Relaxed structures from a DFT study of interstitial H near the interface of Al2O3 on 4H-SiC(0001)

They can include metastable forms and reference structures, such as a clean host or a free molecule. Learned potentials proposed many of the starting structures, and made any amorphous part.

A periodic cell (Al50C75H5O81Si75, net moment 1 μB), relaxed in r2SCAN:
286
Lattice="11.0974 0 0 -0.4268 11.0892 0 0.2194 0.2714 24.2736" pbc="T T T"
C 8.169 0.784 0.119
C 10.318 3.067 0.218
C 7.306 3.733 0.207
C 4.273 4.425 0.169
C 6.476 6.643 0.218
C 0.428 8.195 0.201
C 5.576 9.615 0.176
C 0.048 0.077 0.29
C 5.166 1.503 0.308
C 3.421 7.5 0.272
C 8.668 8.9 0.258
C 2.578 10.463 0.279
C 2.204 2.323 0.372
C 1.284 5.223 0.371
C 9.453 5.967 0.42
Si 6.476 0.252 0.8
Si 8.598 2.508 0.788
Si 5.6 3.257 0.835
Si 4.731 6.176 0.759
Si 6.882 8.387 0.787
Si 0.45 1.827 0.881
Si 7.724 5.437 0.895
Si 1.694 7.004 0.86
Si 3.914 9.194 0.897
Si 0.864 9.884 0.88
Si 8.991 10.67 0.853
Si 3.482 1.058 0.975
Si 2.629 4.042 0.996
Si 10.697 4.728 1.048
Si 9.906 7.687 0.984
C 6.461 0.285 2.721
C 8.593 2.511 2.723
C 5.596 3.257 2.743
C 4.728 6.214 2.7
C 6.899 8.427 2.71
C 3.465 1.044 2.818
C 0.484 1.793 2.776
C 2.611 4.014 2.842
C 7.728 5.461 2.781
C 1.74 6.959 2.767
C 9.874 7.695 2.839
C 3.882 9.192 2.772
C 0.906 9.914 2.773
C 9.015 10.656 2.753
C 10.711 4.73 2.88
Si 1.749 0.547 3.415
Si 9.862 1.292 3.393
Si 6.886 2.017 3.363
Si 3.906 2.776 3.424
Si 8.99 4.224 3.43
Si 6.013 4.985 3.376
Si 3.038 5.751 3.405
Si 8.153 7.193 3.404
Si 5.178 7.937 3.356
Si 2.179 8.681 3.408
Si 10.292 9.43 3.416
Si 7.309 10.151 3.375
Si 4.337 10.898 3.409
Si 0.904 3.501 3.459
Si 0.053 6.468 3.459
C 1.753 0.545 5.305
C 9.866 1.292 5.294
C 6.881 2.018 5.273
C 3.894 2.749 5.301
C 0.907 3.501 5.335
C 9.004 4.236 5.318
C 6.035 4.993 5.27
C 3.025 5.749 5.292
C 0.05 6.464 5.336
C 8.154 7.203 5.298
C 5.173 7.942 5.268
C 2.183 8.681 5.303
C 10.293 9.43 5.305
C 7.306 10.152 5.278
C 4.322 10.895 5.298
Si 6.456 0.295 5.914
Si 3.464 1.032 5.926
Si 0.476 1.775 5.938
Si 8.577 2.513 5.928
Si 5.608 3.262 5.921
Si 2.623 4.006 5.942
Si 10.717 4.733 5.947
Si 7.731 5.48 5.926
Si 4.746 6.219 5.926
Si 1.755 6.962 5.946
Si 9.861 7.703 5.931
Si 6.874 8.433 5.919
Si 3.895 9.169 5.923
Si 0.904 9.91 5.933
Si 9.008 10.656 5.92
H 4.34 4.505 6.579
C 6.447 0.29 7.801
C 3.464 1.041 7.811
C 0.479 1.771 7.822
C 8.575 2.515 7.818
C 5.628 3.251 7.825
C 2.595 3.994 7.842
C 10.714 4.734 7.83
C 7.734 5.484 7.81
C 4.753 6.244 7.834
C 1.759 6.948 7.832
C 9.864 7.705 7.809
C 6.873 8.434 7.81
C 3.888 9.175 7.82
C 0.908 9.902 7.818
C 9.006 10.657 7.806
Si 8.14 0.786 8.443
Si 5.178 1.53 8.434
Si 10.285 2.999 8.443
Si 4.327 4.494 8.443
Si 8.577 8.931 8.444
Si 10.722 11.129 8.44
Si 2.188 2.268 8.456
Si 7.32 3.774 8.465
Si 1.324 5.224 8.469
Si 9.438 5.985 8.45
Si 6.465 6.711 8.467
Si 3.462 7.455 8.466
Si 0.473 8.176 8.456
Si 5.597 9.658 8.464
Si 2.61 10.411 8.456
C 8.118 0.781 10.34
C 5.176 1.548 10.306
C 10.272 2.986 10.326
C 4.328 4.487 10.347
C 9.456 6.001 10.323
C 8.572 8.937 10.323
C 10.726 11.116 10.324
C 2.198 2.277 10.366
C 7.324 3.797 10.381
C 1.328 5.206 10.372
C 6.468 6.702 10.354
C 3.453 7.443 10.364
C 0.481 8.163 10.352
C 5.585 9.653 10.372
C 2.609 10.422 10.363
Si 0.474 1.76 10.912
Si 8.554 2.502 10.906
Si 5.621 3.266 10.931
Si 8.996 10.655 10.916
Si 6.405 0.293 10.987
Si 3.487 1.063 10.967
Si 2.624 4.002 10.955
Si 10.691 4.728 10.95
Si 7.788 5.539 11.046
Si 4.762 6.218 10.957
Si 1.749 6.92 10.976
Si 9.856 7.723 10.969
Si 6.873 8.422 11.007
Si 3.876 9.164 10.967
Si 0.905 9.882 10.958
H 0.501 1.712 12.387
H 4.728 6.193 12.45
O 10.587 4.674 12.535
O 6.182 0.347 12.619
O 3.631 1.153 12.645
O 8.433 2.441 12.568
O 5.608 3.195 12.604
O 2.771 4.018 12.638
O 1.83 6.873 12.641
O 9.747 7.901 12.623
O 6.911 8.288 12.607
O 3.754 9.256 12.621
O 0.886 9.687 12.604
O 9.072 10.739 12.551
O 8.011 5.699 12.679
Al 4.25 10.83 13.484
Al 4.009 2.906 13.57
Al 8.117 7.435 13.567
Al 9.352 4.129 13.663
Al 2.006 8.493 13.683
Al 10.168 9.446 13.697
Al 9.566 1.061 13.753
Al 6.904 2.367 13.758
Al 2.552 5.436 13.932
O 10.323 2.639 14.138
O 10.489 11.138 14.409
O 7.963 1.035 14.612
O 5.139 1.954 14.642
O 7.736 3.778 14.597
O 8.699 8.92 14.623
O 2.715 10.156 14.605
O 3.934 4.405 14.733
O 2.878 7.098 14.733
O 0.468 8.762 14.78
O 2.041 1.709 14.876
Al 1.102 11.082 14.872
O 1.263 4.572 14.963
Al 0.705 2.824 15.054
O 9.759 5.251 15.052
O 5.157 10.462 15.138
O 7.615 6.832 15.244
Al 7.935 5.147 15.732
Al 6.687 11.185 15.782
Al 0.134 5.511 15.98
Al 3.826 9.624 16.069
Al 8.145 8.392 16.225
Al 4.741 1.392 16.254
Al 4.442 4.411 16.419
Al 2.842 7.175 16.492
O 10.958 2.403 16.632
O 0.977 6.902 16.638
Al 0.372 8.629 16.606
O 0.59 10.693 16.614
O 6.233 4.397 16.759
O 4.533 8.011 16.825
O 6.4 1.389 16.897
O 2.314 8.896 16.854
O 7.366 10.02 16.903
O 3.473 11.133 17.026
O 4.054 2.791 17.138
O 9.702 8.468 17.153
O 8.882 5.07 17.319
O 3.254 5.547 17.269
Al 0.232 0.957 17.561
O 0.34 4.716 17.636
Al 6.849 2.957 17.691
Al 10.034 3.579 17.749
O 7.29 7.451 17.72
Al 1.921 10.459 17.855
O 8.528 2.63 18.085
Al 5.626 7.783 18.207
O 1.845 1.118 18.374
Al 1.874 5.184 18.411
Al 8.642 6.482 18.362
O 9.657 11.23 18.541
Al 3.28 2.131 18.581
O 0.579 9.077 18.616
Al 7.119 10.316 18.686
O 5.54 9.487 18.888
Al 9.898 9.081 18.979
O 10.631 2.623 19.23
O 2.378 3.572 19.203
Al 9.148 1.468 19.398
O 6.16 3.462 19.355
O 9.823 7.243 19.421
O 2.687 10.016 19.356
O 4.601 1.194 19.473
O 5.357 6.461 19.515
O 7.367 0.817 19.554
O 8.184 9.303 19.612
O 1.69 6.447 19.681
Al 4.305 10.475 19.671
O 8.133 5.511 19.766
Al 1.781 8.427 19.828
Al 6.472 5.118 19.942
Al 1.012 2.842 20.107
Al 5.922 2.048 20.45
O 3.386 8.139 20.593
Al 9.433 6.287 20.922
O 10.205 9.703 20.945
O 1.517 1.369 21.035
Al 4.423 6.896 21.059
O 9.618 1.166 21.199
O 0.676 4.184 21.182
Al 1.504 5.817 21.425
Al 8.517 9.187 21.407
O 4.515 10.334 21.435
Al 11.155 0.265 21.485
O 1.367 9.086 21.516
O 4.423 2.558 21.6
O 3.42 5.474 21.597
O 11.021 6.845 21.734
O 8.282 7.396 21.711
O 7.206 2.34 21.789
O 6.444 5.146 21.78
O 5.73 7.883 21.851
O 9.25 4.689 22.013
Al 3.026 9.335 22.035
O 7.27 10.362 21.966
Al 2.984 1.442 22.12
Al 8.261 0.944 22.38
Al 7.657 3.957 22.516
Al -0.006 8.524 22.526
Al 5.755 9.601 22.484
Al 3.937 4.066 22.611
Al 6.883 6.786 22.565
Al 10.844 4.199 22.731
O 2.751 10.96 23.027
O 0.387 0.353 23.139
O 3.517 8.039 23.116
O 9.366 9.148 23.115
O 2.6 2.818 23.169
O 1.228 5.253 23.216
H 5.361 1.765 23.488
H 9.728 6.287 23.607

A periodic cell (Al50C75H5O81Si75, net moment 1 μB), relaxed in r2SCAN:
286
Lattice="11.0974 0 0 -0.4268 11.0892 0 0.2194 0.2714 24.2736" pbc="T T T"
C 8.17 0.782 0.114
C 10.316 3.057 0.202
C 7.307 3.731 0.207
C 4.276 4.42 0.157
C 6.484 6.642 0.205
C 3.427 7.495 0.243
C 0.428 8.193 0.178
C 8.668 8.903 0.242
C 5.584 9.616 0.157
C 0.046 0.079 0.273
C 5.168 1.501 0.305
C 1.285 5.217 0.348
C 2.58 10.459 0.261
C 2.204 2.316 0.355
C 9.453 5.963 0.408
Si 4.741 6.174 0.736
Si 6.479 0.25 0.793
Si 8.598 2.504 0.782
Si 5.601 3.255 0.833
Si 1.697 6.999 0.819
Si 6.885 8.387 0.774
Si 8.991 10.67 0.845
Si 0.45 1.824 0.871
Si 7.725 5.435 0.891
Si 3.924 9.191 0.867
Si 0.859 9.885 0.851
Si 3.483 1.055 0.967
Si 2.628 4.032 0.973
Si 10.697 4.717 1.023
Si 9.904 7.689 0.959
C 6.464 0.285 2.716
C 8.594 2.509 2.719
C 5.596 3.257 2.744
C 4.746 6.216 2.67
C 1.748 6.954 2.739
C 6.902 8.428 2.702
C 3.9 9.195 2.736
C 0.898 9.922 2.738
C 9.016 10.657 2.746
C 3.467 1.042 2.815
C 0.484 1.79 2.769
C 2.608 3.997 2.814
C 7.73 5.46 2.781
C 9.868 7.704 2.809
C 10.71 4.715 2.85
Si 3.069 5.723 3.344
Si 5.183 7.936 3.338
Si 2.192 8.716 3.336
Si 1.749 0.545 3.408
Si 9.863 1.291 3.388
Si 6.887 2.017 3.36
Si 3.907 2.774 3.427
Si 0.905 3.498 3.444
Si 8.992 4.222 3.425
Si 6.016 4.985 3.381
Si 0.023 6.456 3.393
Si 8.155 7.194 3.399
Si 10.294 9.43 3.399
Si 7.311 10.151 3.37
Si 4.34 10.897 3.402
C 3.075 5.705 5.23
C 2.2 8.728 5.22
C 1.754 0.544 5.302
C 9.867 1.293 5.292
C 6.878 2.024 5.273
C 3.895 2.769 5.315
C 0.91 3.504 5.325
C 9.01 4.239 5.317
C 6.019 4.994 5.287
C 0.017 6.452 5.265
C 8.16 7.205 5.298
C 5.173 7.94 5.259
C 10.3 9.428 5.294
C 7.309 10.154 5.275
C 4.325 10.894 5.295
Si 1.765 6.965 5.477
Si 6.458 0.297 5.912
Si 3.466 1.035 5.926
Si 0.478 1.775 5.936
Si 8.578 2.515 5.927
Si 5.608 3.266 5.921
Si 2.615 4.008 5.937
Si 10.725 4.735 5.947
Si 7.731 5.481 5.927
Si 4.747 6.228 5.924
Si 9.871 7.704 5.929
Si 6.877 8.434 5.917
Si 3.897 9.165 5.921
Si 0.907 9.905 5.929
Si 9.013 10.655 5.917
H 1.8 6.94 7.102
C 6.449 0.294 7.8
C 3.467 1.038 7.813
C 0.485 1.772 7.822
C 8.576 2.517 7.818
C 5.611 3.27 7.812
C 2.614 4.013 7.832
C 10.731 4.74 7.838
C 7.739 5.486 7.813
C 4.738 6.227 7.825
C 9.883 7.701 7.816
C 6.874 8.433 7.811
C 3.885 9.159 7.83
C 0.916 9.886 7.824
C 9.013 10.654 7.807
C 1.766 6.943 8.228
Si 8.146 0.786 8.442
Si 5.18 1.539 8.43
Si 10.287 3 8.445
Si 8.582 8.927 8.447
Si 10.73 11.127 8.442
Si 2.198 2.273 8.452
Si 7.314 3.776 8.463
Si 4.328 4.498 8.457
Si 9.446 5.985 8.461
Si 6.46 6.706 8.465
Si 5.599 9.662 8.467
Si 2.614 10.404 8.467
Si 1.324 5.183 8.565
Si 3.509 7.456 8.569
Si 0.452 8.199 8.554
C 8.127 0.782 10.339
C 5.181 1.551 10.303
C 10.273 2.987 10.329
C 9.464 6.002 10.338
C 8.575 8.936 10.33
C 10.733 11.118 10.33
C 2.205 2.275 10.364
C 7.324 3.796 10.382
C 4.327 4.49 10.358
C 6.471 6.703 10.353
C 0.468 8.182 10.435
C 5.593 9.664 10.378
C 2.615 10.415 10.378
C 1.325 5.177 10.451
C 3.493 7.448 10.456
Si 0.479 1.763 10.913
Si 8.557 2.502 10.907
Si 5.622 3.266 10.937
Si 9.002 10.655 10.919
Si 6.415 0.304 10.989
Si 3.493 1.06 10.967
Si 2.63 3.988 10.987
Si 10.684 4.718 10.984
Si 7.788 5.542 11.049
Si 4.788 6.209 11.005
Si 1.756 6.918 11.014
Si 9.849 7.724 11.005
Si 6.874 8.425 11.009
Si 3.897 9.177 11.009
Si 0.91 9.897 11.003
H 0.511 1.719 12.388
H 4.789 6.135 12.495
O 6.203 0.387 12.627
O 3.634 1.157 12.643
O 8.435 2.437 12.569
O 5.607 3.19 12.611
O 10.552 4.666 12.563
O 6.899 8.295 12.609
O 9.078 10.733 12.555
O 2.782 4.003 12.664
O 7.981 5.711 12.682
O 1.83 6.871 12.682
O 9.727 7.895 12.657
O 3.786 9.295 12.654
O 0.906 9.722 12.652
Al 4.265 10.866 13.508
Al 4.01 2.899 13.58
Al 8.092 7.43 13.576
Al 6.903 2.333 13.741
Al 9.34 4.093 13.688
Al 2.007 8.493 13.72
Al 10.151 9.433 13.727
Al 9.567 1.043 13.764
Al 2.561 5.435 13.953
O 10.326 2.617 14.144
O 10.474 11.12 14.435
O 7.966 1.022 14.616
O 5.122 1.91 14.635
O 7.724 3.755 14.601
O 8.669 8.924 14.637
O 2.714 10.15 14.632
O 3.944 4.397 14.747
O 2.893 7.098 14.756
O 0.458 8.742 14.798
O 2.036 1.698 14.872
Al 1.098 11.071 14.868
O 1.267 4.566 14.97
Al 0.707 2.818 15.058
O 9.754 5.219 15.072
O 5.166 10.453 15.15
O 7.615 6.818 15.253
Al 7.925 5.13 15.74
Al 6.695 11.176 15.791
Al 0.134 5.503 15.986
Al 3.833 9.614 16.078
Al 8.137 8.383 16.238
Al 4.745 1.38 16.263
Al 4.447 4.409 16.431
Al 2.85 7.17 16.511
O 10.959 2.4 16.632
Al 0.375 8.618 16.624
O 0.595 10.686 16.618
O 0.984 6.89 16.651
O 6.238 4.393 16.762
O 4.539 8.005 16.835
O 6.405 1.386 16.896
O 2.32 8.888 16.874
O 7.369 10.015 16.916
O 3.484 11.122 17.042
O 4.061 2.785 17.138
O 9.7 8.457 17.156
O 8.873 5.059 17.329
O 3.26 5.541 17.28
Al 0.233 0.952 17.557
O 0.338 4.709 17.642
Al 6.853 2.952 17.692
Al 10.032 3.574 17.747
O 7.289 7.446 17.727
Al 1.924 10.46 17.857
O 8.53 2.618 18.079
Al 5.626 7.777 18.22
O 1.846 1.123 18.367
Al 1.872 5.181 18.41
Al 8.641 6.475 18.364
O 9.662 11.222 18.541
Al 3.284 2.13 18.581
O 0.578 9.066 18.612
Al 7.117 10.312 18.693
O 5.539 9.484 18.892
Al 9.898 9.074 18.977
O 10.63 2.614 19.224
O 2.383 3.571 19.2
Al 9.149 1.461 19.392
O 6.164 3.457 19.354
O 9.824 7.236 19.42
O 2.673 10.033 19.37
O 4.603 1.193 19.469
O 5.357 6.454 19.518
O 7.366 0.814 19.553
O 8.186 9.298 19.612
O 1.692 6.447 19.678
Al 4.3 10.475 19.664
O 8.131 5.508 19.77
Al 1.785 8.419 19.818
Al 6.471 5.112 19.943
Al 1.014 2.835 20.092
Al 5.928 2.041 20.447
O 3.403 8.146 20.563
Al 9.435 6.279 20.919
O 10.213 9.698 20.938
O 1.52 1.364 21.02
Al 4.422 6.899 21.063
O 9.617 1.162 21.189
O 0.671 4.178 21.163
Al 1.5 5.808 21.417
Al 8.521 9.185 21.403
O 4.521 10.338 21.427
Al 11.155 0.265 21.47
O 1.374 9.064 21.507
O 4.428 2.556 21.591
O 3.419 5.473 21.593
O 11.02 6.836 21.729
O 8.292 7.395 21.709
O 7.207 2.337 21.787
O 6.444 5.142 21.781
O 5.742 7.884 21.838
O 9.249 4.681 22.007
Al 3.032 9.337 22.012
O 7.276 10.364 21.954
Al 2.987 1.439 22.103
Al 8.265 0.943 22.375
Al 7.657 3.953 22.515
Al -0.007 8.517 22.507
Al 5.762 9.602 22.469
Al 3.941 4.061 22.599
Al 6.891 6.784 22.555
Al 10.842 4.179 22.713
O 2.748 10.958 23.009
O 0.379 0.377 23.123
O 3.532 8.034 23.084
O 9.368 9.159 23.102
O 2.601 2.811 23.154
O 1.226 5.233 23.197
H 5.364 1.766 23.485
H 9.718 6.278 23.594

A periodic cell (Al50C75H5O81Si75, charge +1), relaxed in r2SCAN:
286
Lattice="11.0974 0 0 -0.4268 11.0892 0 0.2194 0.2714 24.2736" pbc="T T T"
C 8.159 0.781 0.116
C 10.307 3.063 0.215
C 7.295 3.73 0.206
C 4.262 4.421 0.166
C 6.465 6.639 0.216
C 0.417 8.193 0.196
C 5.567 9.612 0.172
C 0.037 0.074 0.287
C 5.156 1.5 0.307
C 3.41 7.497 0.27
C 8.657 8.898 0.254
C 2.569 10.46 0.275
C 2.194 2.318 0.365
C 1.272 5.219 0.366
C 9.44 5.964 0.42
Si 4.72 6.172 0.748
Si 6.467 0.249 0.792
Si 8.587 2.504 0.781
Si 5.589 3.254 0.828
Si 1.681 7.001 0.849
Si 6.872 8.385 0.777
Si 8.98 10.667 0.846
Si 0.439 1.823 0.872
Si 7.712 5.433 0.889
Si 3.903 9.193 0.887
Si 0.853 9.881 0.872
Si 3.472 1.056 0.971
Si 2.617 4.036 0.985
Si 10.685 4.724 1.041
Si 9.895 7.684 0.975
C 6.451 0.283 2.719
C 8.581 2.508 2.721
C 5.584 3.254 2.742
C 4.714 6.211 2.699
C 6.888 8.425 2.705
C 3.454 1.044 2.818
C 0.472 1.788 2.772
C 2.596 4.006 2.834
C 7.714 5.458 2.782
C 1.727 6.955 2.762
C 9.862 7.693 2.835
C 3.871 9.192 2.766
C 0.895 9.911 2.769
C 9.004 10.653 2.751
C 10.698 4.727 2.877
Si 5.167 7.939 3.332
Si 1.737 0.544 3.408
Si 9.85 1.289 3.385
Si 6.875 2.014 3.355
Si 3.894 2.774 3.421
Si 0.889 3.494 3.449
Si 8.977 4.22 3.423
Si 6.001 4.979 3.366
Si 3.015 5.741 3.381
Si 0.039 6.465 3.449
Si 8.143 7.192 3.393
Si 2.167 8.678 3.396
Si 10.281 9.428 3.408
Si 7.298 10.149 3.367
Si 4.326 10.899 3.4
C 1.744 0.543 5.301
C 9.851 1.29 5.292
C 6.865 2.021 5.272
C 3.884 2.765 5.31
C 0.89 3.494 5.329
C 8.987 4.236 5.317
C 5.996 4.99 5.281
C 2.999 5.721 5.28
C 0.039 6.461 5.332
C 8.144 7.202 5.295
C 5.159 7.942 5.258
C 2.174 8.675 5.297
C 10.284 9.428 5.301
C 7.293 10.148 5.277
C 4.312 10.897 5.293
Si 4.687 6.226 5.806
Si 6.446 0.295 5.908
Si 3.453 1.034 5.92
Si 0.462 1.768 5.932
Si 8.563 2.512 5.925
Si 5.592 3.253 5.911
Si 2.597 3.988 5.927
Si 10.705 4.73 5.94
Si 7.721 5.484 5.91
Si 1.743 6.957 5.931
Si 9.855 7.702 5.923
Si 6.867 8.429 5.907
Si 3.882 9.175 5.907
Si 0.895 9.908 5.925
Si 8.999 10.654 5.913
H 5.696 5.737 7.426
C 6.443 0.294 7.798
C 3.46 1.033 7.806
C 0.468 1.764 7.818
C 8.562 2.519 7.818
C 5.6 3.265 7.809
C 2.592 3.979 7.818
C 10.712 4.729 7.825
C 7.726 5.494 7.816
C 4.731 6.159 7.781
C 1.783 6.932 7.821
C 9.868 7.7 7.805
C 6.873 8.445 7.809
C 3.899 9.166 7.809
C 0.908 9.895 7.812
C 9.002 10.658 7.802
Si 8.137 0.788 8.445
Si 5.171 1.528 8.43
Si 10.277 2.993 8.444
Si 8.594 8.941 8.448
Si 10.72 11.124 8.439
Si 2.176 2.252 8.451
Si 7.306 3.768 8.475
Si 4.278 4.422 8.472
Si 1.323 5.21 8.465
Si 9.452 5.982 8.452
Si 3.465 7.473 8.458
Si 0.482 8.171 8.453
Si 5.597 9.672 8.467
Si 2.606 10.405 8.453
Si 6.574 6.782 8.555
C 8.117 0.778 10.338
C 5.172 1.545 10.3
C 10.267 2.98 10.324
C 4.317 4.476 10.349
C 9.453 5.996 10.321
C 3.465 7.432 10.34
C 0.484 8.153 10.343
C 8.573 8.935 10.325
C 10.727 11.108 10.322
C 2.193 2.269 10.36
C 7.313 3.794 10.386
C 1.325 5.196 10.366
C 6.467 6.705 10.383
C 5.587 9.653 10.369
C 2.61 10.412 10.355
Si 0.47 1.753 10.913
Si 8.551 2.497 10.912
Si 5.614 3.253 10.947
Si 8.997 10.656 10.921
Si 6.404 0.295 10.988
Si 3.485 1.054 10.965
Si 2.61 3.989 10.968
Si 10.687 4.719 10.952
Si 4.753 6.208 10.96
Si 1.749 6.91 10.969
Si 9.859 7.717 10.973
Si 6.877 8.442 11.029
Si 3.88 9.162 10.966
Si 0.906 9.873 10.958
Si 7.795 5.527 11.061
H 0.503 1.708 12.386
H 4.726 6.188 12.448
O 10.576 4.671 12.533
O 6.179 0.339 12.614
O 3.626 1.136 12.637
O 8.425 2.441 12.568
O 5.59 3.185 12.612
O 2.758 4.005 12.642
O 1.843 6.869 12.626
O 9.748 7.895 12.621
O 6.911 8.296 12.62
O 3.763 9.244 12.612
O 0.889 9.669 12.597
O 9.07 10.737 12.552
O 8.001 5.707 12.682
Al 4.254 10.818 13.491
Al 3.976 2.875 13.593
Al 8.12 7.437 13.58
Al 9.357 4.115 13.678
Al 1.999 8.481 13.692
Al 10.181 9.436 13.707
Al 9.571 1.049 13.764
Al 6.9 2.364 13.769
Al 2.551 5.423 13.947
O 10.33 2.629 14.133
O 10.511 11.134 14.395
O 7.963 1.028 14.61
O 5.132 1.928 14.641
O 7.736 3.774 14.596
O 8.704 8.919 14.624
O 2.715 10.152 14.594
O 3.929 4.39 14.736
O 2.873 7.088 14.731
O 2.065 1.732 14.846
O 0.466 8.738 14.779
Al 1.121 11.102 14.876
O 1.256 4.573 14.962
Al 0.709 2.827 15.055
O 9.758 5.246 15.053
O 5.165 10.437 15.128
O 7.616 6.829 15.244
Al 7.928 5.143 15.738
Al 6.687 11.175 15.78
Al 0.128 5.51 15.988
Al 3.833 9.614 16.068
Al 8.146 8.39 16.23
Al 4.745 1.392 16.265
Al 4.444 4.409 16.424
Al 2.842 7.17 16.494
O 10.966 2.396 16.624
O 0.98 6.896 16.646
Al 0.375 8.623 16.61
O 0.599 10.705 16.606
O 6.238 4.392 16.754
O 4.533 8.003 16.822
O 2.314 8.894 16.844
O 6.406 1.384 16.893
O 7.368 10.014 16.902
O 3.478 11.126 17.016
O 4.058 2.79 17.142
O 9.704 8.465 17.149
O 8.884 5.065 17.318
O 3.255 5.542 17.268
Al 0.237 0.96 17.574
O 0.341 4.708 17.637
Al 6.854 2.952 17.691
Al 10.037 3.572 17.747
O 7.291 7.446 17.717
Al 1.925 10.458 17.85
O 8.533 2.622 18.082
Al 5.627 7.777 18.205
O 1.855 1.116 18.375
Al 1.873 5.182 18.41
Al 8.642 6.477 18.362
O 9.662 11.216 18.542
Al 3.284 2.134 18.588
O 0.579 9.077 18.607
Al 7.115 10.311 18.685
O 5.538 9.481 18.885
Al 9.896 9.082 18.973
O 10.642 2.6 19.215
O 2.38 3.572 19.206
O 2.689 10.009 19.348
Al 9.149 1.457 19.394
O 6.162 3.457 19.351
O 9.821 7.243 19.42
O 4.603 1.189 19.469
O 5.355 6.455 19.509
O 7.367 0.812 19.551
O 8.182 9.3 19.61
O 1.686 6.446 19.678
Al 4.304 10.47 19.668
O 8.132 5.506 19.765
Al 1.778 8.424 19.822
Al 6.471 5.113 19.938
Al 1.013 2.837 20.105
Al 5.924 2.042 20.445
O 3.382 8.135 20.593
Al 9.429 6.285 20.92
O 1.515 1.364 21.034
Al 4.418 6.889 21.049
O 10.202 9.696 20.951
O 9.616 1.162 21.195
O 0.667 4.18 21.176
Al 1.496 5.814 21.42
Al 8.509 9.182 21.403
O 4.508 10.333 21.433
Al 11.153 0.261 21.481
O 1.363 9.087 21.51
O 4.42 2.554 21.596
O 3.413 5.471 21.596
O 11.016 6.842 21.734
O 8.276 7.393 21.711
O 7.201 2.335 21.788
O 6.436 5.141 21.778
O 5.72 7.878 21.849
O 9.242 4.686 22.014
Al 3.02 9.331 22.029
O 7.264 10.358 21.963
Al 2.984 1.436 22.114
Al 8.257 0.94 22.372
Al 7.65 3.953 22.511
Al -0.015 8.526 22.512
Al 5.748 9.597 22.477
Al 3.932 4.061 22.601
Al 6.875 6.781 22.559
Al 10.835 4.191 22.723
O 2.745 10.957 23.028
O 0.377 0.349 23.137
O 3.507 8.039 23.117
O 9.355 9.147 23.115
O 2.595 2.812 23.165
O 1.218 5.245 23.213
H 5.35 1.763 23.486
H 9.714 6.282 23.606
